Relaxed structures from a DFT study of interstitial H near the interface of amorphous Al2O3 on amorphous InGa3Zn2O8

They can include metastable forms and reference structures, such as a clean host or a free molecule. Learned potentials proposed many of the starting structures, and made any amorphous part.

A periodic cell (Al52Ga30In10O158Zn20), relaxed in r2SCAN:
270
Lattice="11 0 0 0 11 0 0 0 25.3497" pbc="T T T"
Ga 8.398 3.853 0.216
O 0.345 10.078 0.229
O 7.928 9.441 0.289
In 2.605 3.932 0.481
Zn 3.681 0.692 0.671
Zn 7.803 0.518 0.839
O 5.782 7.202 0.852
Ga 5.603 5.27 0.975
Ga 3.339 7.375 1.033
Ga 9.64 9.137 0.963
O 3.735 5.532 1.126
O 1.463 7.653 1.139
O 5.789 3.188 1.19
O 8.971 5.401 1.176
In 10.995 6.13 1.275
O 9.028 2.719 1.569
Zn 10.981 2.655 1.613
O 3.005 2.286 1.651
O 3.244 10.148 1.731
Zn 1.359 10.311 1.93
O 6.343 0.373 2.141
O 9.14 10.655 2.162
O 0.76 4.349 2.311
O 9.858 7.797 2.315
O 0.71 1.118 2.546
Ga 5.943 2.089 2.628
O 5.984 5.47 2.835
Zn 8.316 6.382 2.776
O 3.925 7.838 2.762
O 7.298 7.98 3.191
Zn 8.75 3.597 3.255
Ga 5.633 7.271 3.283
Ga 2.473 1.863 3.365
Ga 3.828 9.832 3.44
In 7.293 10.011 3.423
Ga 10.243 0.375 3.51
O 0.371 9.792 3.683
O 4.543 2.492 3.831
O 0.916 6.652 3.798
O 7.24 2.471 3.893
Zn 4.709 4.503 3.873
Ga 10.723 8.044 3.942
Ga 1.222 4.745 4.066
O 2.91 0.308 4.207
O 8.714 5.187 4.286
Zn 2.762 7.098 4.273
O 9.887 1.996 4.424
O 5.422 9.743 4.354
O 1.728 2.938 4.627
O 3.069 5.202 4.659
O 8.706 10.743 4.876
O 2.957 8.84 5.04
O 5.181 7.189 5.136
Ga 8.189 1.598 5.242
Zn 1.643 10.273 5.169
Ga 5.335 2.389 5.524
O 5.817 4.196 5.629
O 10.038 8.011 5.633
O 0.487 4.727 5.835
Ga 4.64 8.812 5.939
Zn 10.57 3.013 5.983
O 6.554 1.101 6.05
In 7.733 4.986 6.159
Zn 4.755 5.819 6.363
In 2.397 3.857 6.517
O 8.605 2.916 6.575
Zn 10.698 6.34 6.6
In 9.112 9.586 6.666
O 0.566 10.303 6.723
O 3.949 2.386 6.751
O 4.512 10.408 6.969
O 7.082 9.161 7.172
Ga 6.282 10.801 7.373
O 0.888 2.489 7.466
O 9.119 5.745 7.454
O 1.273 7.052 7.519
O 6.275 5.971 7.625
Zn 1.5 0.647 7.718
O 3.604 5.082 7.736
O 4.21 8.017 7.766
Ga 0.832 8.756 7.807
O 8.809 0.277 8.038
Ga 4.396 1.905 8.453
In 7.976 2.239 8.53
O 10.081 8.921 8.504
Ga 3.84 9.751 8.643
O 6.085 1.163 8.681
Zn 2.869 6.704 8.682
In 6.17 7.798 8.738
O 3.105 0.706 8.878
Ga 5.415 4.822 8.935
O 2.031 9.46 8.959
Ga 0.342 2.74 9.248
O 7.088 4.014 9.2
Zn 8.733 5.15 9.224
O 9.62 3.232 9.538
O 5.48 9.692 9.592
O 0.227 0.869 9.717
O 4.471 3.284 9.653
Ga 9.577 10.906 9.728
O 1.605 3.966 9.812
O 4.846 6.302 9.948
Ga 9.483 7.921 9.931
O 7.764 7.315 9.967
Zn 1.882 0.017 10.35
O 10.061 6.242 10.338
Zn 6.278 0.215 10.548
O 8.191 0.982 10.539
O 2.139 6.931 10.632
Ga 3.067 3.361 10.821
O 9.782 9.484 10.998
In 0.75 5.43 11.142
O 2.997 9.83 11.341
O 2.441 1.767 11.516
In 9.121 2.576 11.644
Zn 7.834 6.294 11.721
Ga 4.428 6.379 11.744
Ga 2.212 8.308 11.894
O 5.321 1.037 12.036
O 10.99 3.521 11.965
O 3.53 4.684 12.037
O 8.244 4.465 12.159
O 6.08 6.897 12.402
Zn 3.666 0.209 12.511
O 10.293 1.095 12.826
Ga 1.071 1.583 12.795
Ga 9.859 9.107 12.843
O 3.506 7.481 12.975
O 8.517 7.825 12.956
O 0.646 8.339 12.991
O 0.622 5.651 13.266
Ga 6.19 1.876 13.38
O 1.966 0.101 13.502
Ga 6.757 8.239 13.519
O 8.034 2.123 13.613
O 5.997 3.687 13.666
Al 0.061 4.059 13.672
Al 7.84 4.09 13.836
Zn 4.12 4.157 13.756
O 6.602 10.038 13.757
O 1.299 2.871 14.069
Al 0.728 7.062 14.26
O 9.74 10.027 14.431
Ga 9.471 0.948 14.579
O 9.568 4.034 14.603
O 7.527 5.609 14.79
Al 3.769 7.51 14.808
O 4.238 5.716 15.017
O 5.54 1.367 15.092
O 5.8 7.624 15.079
O 3.396 9.316 15.074
Al 2.035 10.492 15.126
O 2.118 6.795 15.254
O 10.374 7.289 15.329
Al 6.514 10.856 15.289
O 3.326 3.441 15.49
Al 5.911 5.799 15.619
Al 8.812 6.5 15.719
Al 1.486 2.519 15.839
O 8.106 0.384 15.895
O 10.579 1.91 15.894
Al 2.592 5.139 15.879
Al 9.995 9.003 15.94
O 2.333 0.968 16.036
O 0.722 9.674 16.034
Al 4.842 2.713 16.135
O 0.896 4.287 16.137
O 8.311 8.224 16.07
Al 9.903 3.588 16.399
O 5.88 4.134 16.474
O 5.787 9.823 16.496
Al 6.639 8.229 16.712
Al 4.119 9.386 16.709
O 8.186 2.892 16.943
O 9.071 5.202 16.933
O 4.124 7.675 17
O 6.759 6.388 17.169
Al 7.402 4.437 17.361
Al 8.087 1.232 17.456
O 4.407 1.958 17.626
O 2.732 5.334 17.62
O 2.977 10.215 17.645
O 1.645 2.535 17.815
Al 1.219 9.646 17.762
Al 2.786 1.041 17.908
Al 2.969 7.008 18.147
O 10.28 9.125 18.086
O 10.409 3.471 18.238
Al 1.274 4.364 18.221
O 1.506 7.989 18.24
O 6.649 0.643 18.292
O 6.964 8.569 18.431
O 9.469 0.828 18.491
O 1 0.204 18.625
Al 0.041 1.814 18.58
O 0.222 5.758 18.574
Al 7.36 6.865 18.916
Al 9.577 5.076 18.972
Al 10.864 7.454 18.96
O 7.628 4.801 19.085
O 9.103 6.892 19.109
Al 5.246 1.594 19.166
Al 6.495 10.095 19.331
Al 9.556 10.247 19.323
O 3.524 0.962 19.647
O 4.856 9.362 19.654
O 3.541 6.852 19.789
O 1.974 4.273 20.021
O 6.049 6.467 20.047
O 6.04 2.961 20.087
O 8.061 10.064 20.218
O 0.585 1.879 20.312
Al 1.099 0.159 20.526
Al 6.243 4.744 20.513
O 5.834 0.5 20.573
Al 4.995 7.836 20.646
Al 3.946 10.517 20.649
O 9.904 4.719 20.699
O 0.319 7.521 20.683
O 2.251 9.804 20.685
O 10.565 10.308 20.747
Al 3.026 5.51 20.788
Al 1.439 3.074 21.212
Al 6.638 1.877 21.431
O 4.468 4.653 21.376
Al 0.152 5.844 21.559
Al 1.869 8.14 21.566
O 6.324 8.53 21.657
O 8.316 2.357 21.93
O 1.906 6.236 21.939
O 3.704 8.164 21.929
Al 7.672 9.527 21.87
O 7.275 4.928 22.03
O 2.838 2.438 22.171
Al 8.954 4.242 22.151
O 1.09 0.394 22.448
O 0.556 3.949 22.418
O 4.117 10.908 22.449
Al 10.636 10.013 22.499
Al 4.234 3.442 22.65
O 9.16 8.949 22.637
O 7.188 0.055 22.827
O 5.726 2.509 22.815
O 9.896 6.04 22.792
Al 2.719 0.828 22.971
O 0.904 8.804 23.05
Al 8.464 1.306 23.376
Al 6.67 5.786 23.482
O 5.083 6.371 23.543
Al 4.337 7.915 23.533
O 9.926 0.34 23.65
Al 9.336 7.452 23.592
Al 5.52 10.778 23.57
O 9.328 3.784 23.913
Al 0.092 3.837 24.074
O 7.678 7.12 24.097
O 5.513 9.133 24.209
O 4.109 3.505 24.403
Al 0.533 0.648 24.514
O 2.317 0.608 24.626
O 2.995 8.104 24.67
O 7.624 1.93 24.817
Al 5.781 2.631 24.754
O 6.728 4.566 24.831
Al 1.151 8.444 24.835
O 5.202 0.905 24.866
O 0.377 2.347 25.009
O 0.961 4.989 25.05
O 10.352 7.798 25.006
Al 6.734 8.236 25.155

A periodic cell (Al104Ga60HIn20O316Zn40, charge +1), relaxed in HSE06:
541
Lattice="11 11 0 -11 11 0 0 0 25.3497" pbc="T T T"
Ga -2.576 4.008 0.213
O 7.896 9.34 0.202
O 0.345 10.123 0.214
Ga -2.704 14.827 0.157
O -3.206 9.411 0.305
In 2.716 14.893 0.311
O 0.279 20.838 0.28
In 2.491 3.916 0.441
Zn -3.981 11.212 0.47
O -5.393 7.169 0.721
O 5.634 7.189 0.69
Zn 7.553 11.289 0.702
Zn -7.438 11.675 0.674
Zn 3.67 11.692 0.655
Ga -5.466 16.283 0.947
Ga -1.416 20.032 0.938
Ga 3.378 7.362 0.985
Ga -1.422 9.24 0.968
Ga 5.583 16.231 0.977
Ga 3.442 18.319 0.997
O 3.675 5.494 1.089
O -2.015 5.563 1.129
O 1.484 7.732 1.139
O 3.714 16.453 1.139
O -5.164 14.205 1.178
O 5.728 14.159 1.166
O -2.136 16.255 1.232
O 1.492 18.613 1.176
In 0.006 6.242 1.256
In -0.088 17.086 1.313
H -2.083 12.76 1.53
O -1.82 13.691 1.52
O -2.032 2.915 1.585
Zn -0.096 2.859 1.641
O 2.862 13.327 1.628
Zn 0.275 13.64 1.571
O 0.318 0.972 1.713
O -7.719 10.083 1.715
O -7.999 13.299 1.664
O 3.24 10.206 1.778
Zn -9.558 9.614 1.887
Zn 1.346 10.288 1.925
O 8.979 10.501 2.144
O -1.875 10.709 2.18
O 6.268 11.322 2.175
O -4.742 11.414 2.222
O 0.788 4.445 2.273
O -1.151 7.893 2.325
O -1.169 18.715 2.311
O 0.735 12.094 2.603
Ga 5.965 13.066 2.602
Ga -4.912 13.181 2.647
O 0.299 15.348 2.568
O 3.912 7.837 2.744
O -5.033 5.493 2.81
Zn -2.657 6.488 2.767
O -7.067 7.801 2.753
O -5.034 16.552 2.792
Zn -2.835 17.293 2.79
O -3.77 8.043 3.056
O 7.247 7.972 3.094
Ga 10.29 11.353 3.127
Zn -2.416 3.714 3.253
Ga -5.379 7.28 3.338
Zn -1.88 14.667 3.32
Ga 5.588 7.337 3.382
Ga -7.131 9.874 3.433
In -3.676 10.055 3.41
Ga 2.519 12.862 3.401
Ga -8.158 13.018 3.448
Ga 3.825 9.842 3.465
In 7.274 9.98 3.458
Ga -0.742 11.364 3.545
O 0.361 20.786 3.571
O 0.39 9.806 3.72
O 0.872 6.684 3.8
O 4.563 13.501 3.798
O -3.554 13.555 3.794
Zn 4.677 15.511 3.844
O 7.257 13.423 3.874
O -6.331 13.564 3.86
Zn -6.225 15.627 3.948
O 0.913 17.689 3.856
Ga 1.233 4.777 4.029
Ga -0.296 8.087 3.961
Ga -0.343 19.029 3.952
O -8.131 11.345 4.102
Ga 1.192 15.782 4.142
Zn 2.724 7.108 4.224
O -1.017 1.785 4.281
O -2.365 5.269 4.285
O 2.959 11.325 4.265
O -2.277 16.245 4.341
Zn 2.759 18.138 4.267
O 5.41 9.609 4.359
O -5.552 9.758 4.351
O -1.037 13.007 4.483
O 1.75 2.934 4.557
O 3.049 5.211 4.597
O 1.794 13.987 4.625
O 3.07 16.244 4.658
O -2.287 10.782 4.878
O 2.947 8.823 5.04
O -8.027 8.91 4.988
O 8.575 10.645 4.957
Zn -9.4 10.313 5.089
O 5.169 7.125 5.208
O -5.819 7.228 5.156
Zn 1.663 10.278 5.193
Ga 8.246 12.497 5.165
Ga -2.777 12.654 5.224
Ga 5.363 13.405 5.504
O -1.02 8.035 5.629
Ga -5.637 13.458 5.604
O -5.133 15.237 5.647
O 5.837 15.209 5.587
O -0.964 19.028 5.649
O 0.437 4.684 5.746
Zn -0.384 2.896 5.857
Ga -6.368 8.855 5.937
O 0.515 15.716 5.912
Ga 4.588 8.75 5.986
O -4.43 12.139 5.983
O 6.558 12.113 6.029
Zn -0.407 14.002 6.092
In -3.269 4.957 6.181
In -3.225 16.005 6.194
Zn 4.77 16.823 6.348
O -2.323 2.831 6.461
In 2.331 3.876 6.498
Zn 4.754 5.806 6.523
In 2.432 14.837 6.537
Zn -0.32 6.327 6.552
O -2.392 13.931 6.605
Zn -0.27 17.363 6.644
In -1.885 9.621 6.681
In 9.099 9.573 6.711
O 0.566 10.31 6.734
O -7.056 13.442 6.749
O 0.618 21.305 6.697
O 4.005 13.402 6.76
O 4.505 10.36 6.976
O -6.477 10.457 6.951
O -3.907 9.22 7.17
O 7.085 9.158 7.26
Ga 6.267 10.795 7.312
Ga -4.712 10.853 7.345
O 0.888 2.487 7.445
O -1.863 5.682 7.431
O 1.203 7.082 7.503
O 0.945 13.481 7.51
O -1.856 16.751 7.487
O 1.316 18.086 7.526
O -4.722 6.008 7.607
O 3.425 5.116 7.692
O 3.628 16.082 7.727
O -4.713 16.909 7.741
O 4.214 7.982 7.809
O -6.775 8.068 7.758
Ga 0.804 8.777 7.832
Zn -9.505 11.639 7.754
Zn 1.504 11.616 7.786
Ga 0.865 19.786 7.805
O -2.152 11.302 8.05
O 8.885 11.273 8.07
O -0.94 8.952 8.534
Ga 4.442 12.896 8.46
Ga -6.596 12.963 8.453
In 8.019 13.203 8.462
O -0.885 19.889 8.493
Ga -7.136 9.801 8.63
O -4.891 12.23 8.633
In -2.96 13.24 8.573
Zn 2.777 6.688 8.682
In -4.828 7.825 8.724
Ga 3.854 9.739 8.674
O 6.12 12.12 8.66
Zn 2.903 17.716 8.687
In 6.172 7.803 8.81
O -8.943 9.525 8.942
O 2.036 9.482 8.946
O 3.154 11.7 8.896
O -7.861 11.754 8.885
Ga 5.419 15.831 8.902
O -3.907 3.981 9.024
Ga 0.343 2.747 9.231
Zn -2.249 5.121 9.208
Ga -5.405 15.822 9.15
Ga 0.409 13.729 9.3
Zn -2.149 16.138 9.27
O -3.789 14.99 9.362
O -1.385 3.211 9.524
O -5.497 9.741 9.563
O -1.309 14.217 9.553
O -6.518 14.344 9.647
O 0.261 0.884 9.716
O 5.451 9.661 9.66
Ga -1.392 10.902 9.741
O 0.266 11.851 9.721
O 4.498 14.281 9.651
O 1.589 3.96 9.848
Ga 9.605 10.938 9.776
O -6.143 6.301 9.932
Ga -1.542 7.928 9.948
O 1.647 14.97 9.859
Ga -1.49 18.93 9.937
O 4.898 6.293 10.029
O -3.254 7.321 9.955
O -3.202 18.311 9.994
O -0.965 6.245 10.333
Zn 1.934 11.032 10.386
Zn -9.064 11.06 10.371
O -0.87 17.27 10.357
Zn -4.7 11.248 10.544
O -2.773 12 10.541
O 2.089 6.918 10.635
Zn 6.291 11.213 10.552
O 8.209 11.99 10.555
O 2.199 17.929 10.677
Ga 3.07 3.385 10.836
Ga 3.112 14.347 10.844
O -1.234 9.481 11.018
O -1.193 20.49 11.005
In 0.702 5.426 11.159
In 0.794 16.437 11.18
O -7.998 9.832 11.363
O 2.977 9.799 11.379
O -8.543 12.786 11.542
O 2.45 12.766 11.539
In -1.881 2.578 11.66
Zn -3.201 6.304 11.733
In -1.854 13.591 11.672
Ga 4.4 17.391 11.729
Ga 4.46 6.372 11.817
Zn -3.141 17.316 11.773
Ga 2.2 8.271 11.915
Ga 2.225 19.317 11.937
O -0.045 3.544 11.982
O 0.001 14.542 11.981
O 3.566 15.676 12.047
O 3.575 4.674 12.061
O -5.652 12.042 12.051
O 5.336 12.015 12.063
O -2.796 4.455 12.151
O -2.73 15.473 12.193
O -4.95 6.926 12.391
O 6.101 6.904 12.457
Zn -7.3 11.191 12.539
Zn 3.698 11.148 12.552
O -0.687 1.105 12.841
Ga 1.094 1.569 12.829
Ga 1.104 12.575 12.844
Ga -1.151 9.088 12.861
O -0.681 12.122 12.854
Ga -1.126 20.108 12.857
O 3.499 7.466 13.004
O -2.511 7.834 12.961
O 0.632 8.32 13.004
O 3.505 18.476 13.007
O -2.479 18.851 12.978
O 0.65 19.331 13.011
O 0.616 5.645 13.277
O 0.632 16.648 13.291
Ga -4.793 12.873 13.407
Ga 6.201 12.853 13.411
Ga -4.268 8.244 13.529
O -9.005 11.098 13.53
O 1.997 11.102 13.547
Ga 6.767 8.246 13.569
O -2.952 13.117 13.623
O 8.043 13.111 13.613
Al 0.055 4.054 13.693
O -4.983 14.681 13.683
O 6.008 14.662 13.695
Al 0.063 15.057 13.69
Al -3.167 4.088 13.839
Zn 4.139 4.146 13.791
O -4.422 10.04 13.78
O 6.581 10.037 13.801
Zn 4.148 15.17 13.778
Al -3.15 15.087 13.86
O 1.298 2.873 14.079
O 1.302 13.879 14.097
Al 0.716 7.048 14.277
Al 0.729 18.056 14.287
O -1.266 10.029 14.436
O 9.741 10.03 14.441
O -1.445 4.032 14.607
Ga -1.527 11.952 14.594
Ga 9.467 11.951 14.586
O -1.425 15.03 14.626
O -3.477 5.609 14.799
Al -7.235 7.501 14.839
O -3.469 16.6 14.82
Al 3.757 7.501 14.853
O 4.235 5.712 15.041
O 4.242 16.715 15.042
O -5.198 7.623 15.096
O 5.804 7.614 15.116
O -7.604 9.308 15.092
O 3.397 9.309 15.105
O -5.461 12.368 15.11
O 5.54 12.361 15.12
Al -8.961 10.485 15.155
Al 2.045 10.491 15.171
O 2.106 6.779 15.268
O -0.645 7.291 15.332
Al 6.503 10.848 15.332
Al -4.493 10.852 15.311
O 2.118 17.778 15.278
O -0.636 18.282 15.341
O 3.325 3.436 15.508
O 3.335 14.44 15.507
Al -5.087 5.803 15.637
Al -5.09 16.792 15.64
Al -2.207 6.507 15.74
Al -2.192 17.492 15.753
O -0.429 1.915 15.899
Al 1.474 2.521 15.851
Al 2.582 5.128 15.896
Al -1.01 9.004 15.939
O -2.903 11.385 15.912
O 8.101 11.385 15.903
O -0.423 12.905 15.908
Al 1.482 13.52 15.865
Al 2.601 16.127 15.902
Al -1.006 19.996 15.942
O -8.681 11.97 16.047
O 0.719 20.657 16.04
O 0.885 4.286 16.13
O -2.69 8.233 16.094
O 0.711 9.676 16.053
O 2.334 11.976 16.064
O -2.687 19.219 16.093
Al -6.167 13.704 16.165
Al 4.846 13.714 16.158
O 0.906 15.278 16.17
Al -1.105 3.588 16.402
Al -1.105 14.57 16.417
O -5.22 9.82 16.515
O 5.781 9.805 16.53
O -5.128 15.125 16.492
O 5.881 15.138 16.488
Al -4.364 8.232 16.73
Al 6.643 8.216 16.738
Al -6.885 9.376 16.724
Al 4.113 9.37 16.745
O -1.937 5.199 16.938
O -2.816 2.886 16.956
O -6.883 7.666 17.006
O 4.093 7.657 17.004
O -2.822 13.882 16.96
O -1.932 16.185 16.954
O -4.236 6.393 17.176
O -4.237 17.372 17.186
Al -3.596 4.43 17.362
Al -3.603 15.427 17.37
Al -2.929 12.224 17.476
Al 8.08 12.224 17.465
O 2.709 5.324 17.634
O -8.041 10.207 17.637
O 2.956 10.216 17.648
O -6.607 12.94 17.648
O 2.733 16.322 17.641
O 4.421 12.964 17.654
O 1.632 2.536 17.811
Al 1.202 9.646 17.782
O 1.642 13.526 17.844
Al 1.211 20.623 17.771
Al -8.236 12.032 17.912
Al 2.799 12.046 17.926
O -0.723 9.126 18.109
O -0.716 20.109 18.099
O -0.597 3.482 18.235
Al 1.254 4.358 18.236
Al 2.947 6.994 18.162
O -0.596 14.456 18.243
Al 1.264 15.356 18.217
Al 2.964 17.996 18.153
O 1.498 18.963 18.237
O 1.498 7.992 18.268
O -4.363 11.634 18.326
O 6.651 11.621 18.303
O 6.949 8.536 18.458
O -4.064 8.561 18.457
O -1.541 11.825 18.504
O 9.467 11.822 18.481
Al 0.024 1.815 18.554
O 0.215 5.763 18.586
O -10.022 11.198 18.6
Al 0.037 12.808 18.592
O 0.211 16.743 18.574
O 0.983 11.2 18.651
Al -3.65 6.86 18.925
Al -3.645 17.839 18.935
Al -1.432 5.088 18.964
Al -0.149 7.457 18.97
Al -1.427 16.058 18.97
Al -0.148 18.437 18.955
O -3.387 4.802 19.082
O -1.908 6.894 19.095
O -3.388 15.786 19.095
O -1.904 17.864 19.12
Al -5.782 12.561 19.191
Al 5.273 12.567 19.185
Al -1.456 10.248 19.332
Al 9.57 10.249 19.328
Al -4.528 10.089 19.365
Al 6.492 10.065 19.361
O 4.829 9.35 19.627
O -6.172 9.372 19.658
O -7.5 11.934 19.657
O 3.546 11.946 19.652
O 3.548 6.826 19.791
O 3.565 17.831 19.785
O 1.95 4.264 20.032
O 1.951 15.279 20.038
O -4.926 6.466 20.095
O 6.045 6.452 20.074
O -4.989 13.949 20.09
O 6.102 13.914 20.119
O -2.949 10.061 20.23
O 8.075 10.066 20.2
O 0.551 1.883 20.271
O 0.573 12.878 20.335
Al -9.939 11.138 20.482
Al 1.065 11.162 20.538
Al -4.783 15.723 20.502
Al 6.271 15.716 20.505
Al -6.015 7.837 20.637
Al 5.001 7.838 20.637
O -8.811 9.735 20.589
Al 3.925 10.487 20.639
O -5.173 11.496 20.62
O 5.858 11.462 20.584
O -1.136 4.758 20.699
O 0.289 7.53 20.696
O 2.217 9.824 20.706
Al -7.152 10.47 20.656
O -1.078 15.665 20.691
O 0.303 18.482 20.674
Al 3.011 5.494 20.79
O -0.462 10.315 20.765
Al 3.036 16.497 20.784
O -0.473 21.297 20.776
Al 1.382 3.061 21.206
Al 1.425 14.081 21.223
O 4.481 15.604 21.328
O 4.436 4.607 21.385
Al 6.726 12.8 21.444
Al -4.386 12.895 21.433
Al 0.16 16.822 21.526
Al 1.824 19.139 21.537
Al 0.135 5.851 21.56
Al 1.845 8.142 21.56
O 6.354 8.59 21.593
O -4.728 8.59 21.661
O 1.896 6.253 21.924
O -7.331 8.202 21.898
O 3.69 8.211 21.89
Al -3.349 9.537 21.875
Al 7.728 9.553 21.86
O 1.911 17.231 21.931
O -3.713 4.882 22.04
O -2.72 13.346 21.956
O 8.389 13.341 21.963
O -3.742 15.892 22.007
Al -2.029 4.195 22.145
O 2.837 13.421 22.15
Al -2.051 15.266 22.143
O -8.258 13.447 22.227
O -9.914 11.364 22.277
O 0.496 3.989 22.379
O 4.112 10.918 22.427
Al -0.408 9.993 22.502
O -7.023 10.943 22.461
O 1.059 11.398 22.489
O 0.578 14.955 22.46
O -1.877 8.933 22.638
Al -6.827 14.397 22.649
Al 4.291 14.361 22.559
Al -0.28 21.141 22.593
O -1.137 17.022 22.729
O -1.805 20.027 22.717
O -1.081 6.042 22.845
O 7.248 11.092 22.81
O 5.77 13.431 22.802
O -5.333 13.457 22.829
O -3.843 11.03 22.886
Al 2.713 11.817 22.947
Al -8.459 11.833 23.026
O 0.895 19.784 23.048
O 0.876 8.808 23.051
Al -4.341 5.767 23.449
O -5.918 6.371 23.433
O 5.066 6.412 23.415
Al -2.566 12.301 23.392
Al -4.374 16.776 23.416
Al -6.715 7.886 23.487
Al 4.304 7.944 23.492
Al -5.574 10.761 23.46
Al 5.543 10.801 23.498
Al 8.561 12.348 23.456
Al -1.666 18.445 23.54
Al -1.677 7.456 23.611
O -1.115 11.322 23.639
O -1.667 3.767 23.936
O 10.046 11.446 23.879
O -1.694 14.792 23.916
O -3.333 18.078 24.03
Al 0.099 3.976 24.056
O -3.351 7.11 24.078
O 5.507 9.152 24.128
Al 0.063 14.813 24.093
O -5.571 9.137 24.179
O 4.185 14.48 24.314
Al 0.537 11.63 24.441
O -6.942 14.443 24.416
O 2.982 8.124 24.645
O 2.332 11.643 24.607
O 2.951 18.975 24.643
O -8.842 11.542 24.684
Al 5.837 13.58 24.732
Al -5.268 13.652 24.735
O -4.27 4.585 24.844
Al 1.139 8.485 24.834
O -3.416 12.949 24.842
O -4.36 15.562 24.769
Al 1.111 19.328 24.79
O -5.764 11.823 24.9
O 5.231 11.859 24.87
O 7.615 12.877 24.854
O 0.95 5.167 25.006
O -0.7 7.896 25.026
Al 6.677 8.181 25.046
O 0.353 13.307 24.975
O -0.655 18.605 24.998
O 0.567 2.586 25.051
Al -4.359 8.186 25.089
Al 0.441 0.73 25.212
O 0.928 15.872 25.194
